Relaxed point defects in Ga2Ge2O7 (C2/c)

Each is one defect in a periodic cell, named by the atoms that it adds and removes. Nearby atoms may have rearranged, and its site needn't be the most stable one. Unless it was free, the lattice is the bulk crystal's, which may come from another functional.

One interstitial Ga atom (Ga17Ge16O56, charge +2, atomic moments summing to 0.7 μB), loosely relaxed in r2SCAN:
89
Lattice="3.653 0 -9.1542 -7.2204 7.9933 -0.0301 7.2204 7.9933 0.0301" pbc="T T T"
Ga 2.302 3.452 -9.071
Ga -1.182 7.428 -8.955
Ga 5.72 7.408 -8.984
Ga 2.291 11.433 -8.96
O 4.039 3.301 -8.303
O 1.068 4.466 -8.25
O 4.514 8.549 -8.276
O 1.038 12.578 -8.32
O 0.523 7.294 -8.195
O 7.51 7.37 -8.186
O -2.337 8.716 -8.104
O 4.012 11.403 -8.095
Ga 3.15 0.131 -7.958
O 5.312 5.773 -7.956
O 1.811 1.602 -7.933
O -1.965 5.893 -7.949
O 1.757 9.824 -7.936
Ge 1.178 5.906 -7.281
Ge 8.21 5.977 -7.297
Ge 4.727 9.964 -7.305
Ge 4.856 2.336 -7.071
O 6.411 10.455 -7.094
O 2.744 14.571 -6.95
O -0.713 10.762 -6.895
O 2.771 6.451 -6.797
Ge 4.379 5.867 -6.442
Ge 7.938 9.948 -6.422
Ge 0.815 9.999 -6.442
Ge 4.4 13.894 -6.359
O 3.734 1.727 -5.826
O 0.149 5.803 -5.833
O 4.411 4.246 -5.749
O 7.422 5.805 -5.723
O 3.883 9.796 -5.749
O 1.459 3.344 -5.627
O -2.168 7.329 -5.569
O 5.07 7.181 -5.457
O 0.782 8.566 -5.5
O 1.535 11.351 -5.536
O 8.024 8.551 -5.406
O 4.475 12.539 -5.323
Ga -0.416 7.424 -4.787
Ga 3.137 3.372 -4.739
Ga 6.816 7.389 -4.693
Ga 3.238 11.364 -4.71
Ga 0.453 4.582 -4.418
Ga -3.188 8.519 -4.374
Ga 4.064 8.517 -4.37
Ga 0.492 12.548 -4.345
O -0.708 3.305 -3.838
O -4.42 7.328 -3.786
O 2.752 7.425 -3.774
O -0.874 11.503 -3.746
O 2.231 4.67 -3.641
O -1.46 8.66 -3.617
O 5.785 8.558 -3.476
O 2.192 12.559 -3.484
O -0.162 6.154 -3.412
O -3.834 10.103 -3.4
O 3.511 10.136 -3.328
O -0.06 14.198 -3.291
Ge -0.774 10.072 -2.769
Ge -0.696 1.997 -2.716
Ge -4.311 5.985 -2.696
Ge 2.89 6.066 -2.72
O 0.859 9.516 -2.483
O -2.705 5.443 -2.232
O 4.528 5.687 -2.196
O 0.848 1.444 -2.054
Ge -1.086 6.031 -1.898
Ge 2.409 10.087 -1.937
Ge 2.508 2.008 -1.817
Ge 6.177 6.101 -1.782
O 1.881 6.179 -1.259
O -1.634 10.197 -1.218
O 5.461 10.197 -1.237
O 1.969 14.202 -1.162
O -0.351 4.614 -1.086
O 3.018 8.631 -1.068
O -3.921 8.661 -0.969
O 2.672 3.481 -0.933
O -0.924 7.423 -0.89
O -0.37 12.714 -0.927
O 2.558 11.402 -0.827
O 6.176 7.506 -0.601
Ga 4.68 8.655 -0.358
Ga 1.388 4.57 -0.269
Ga -2.136 8.574 -0.186
Ga 1.376 12.594 -0.15
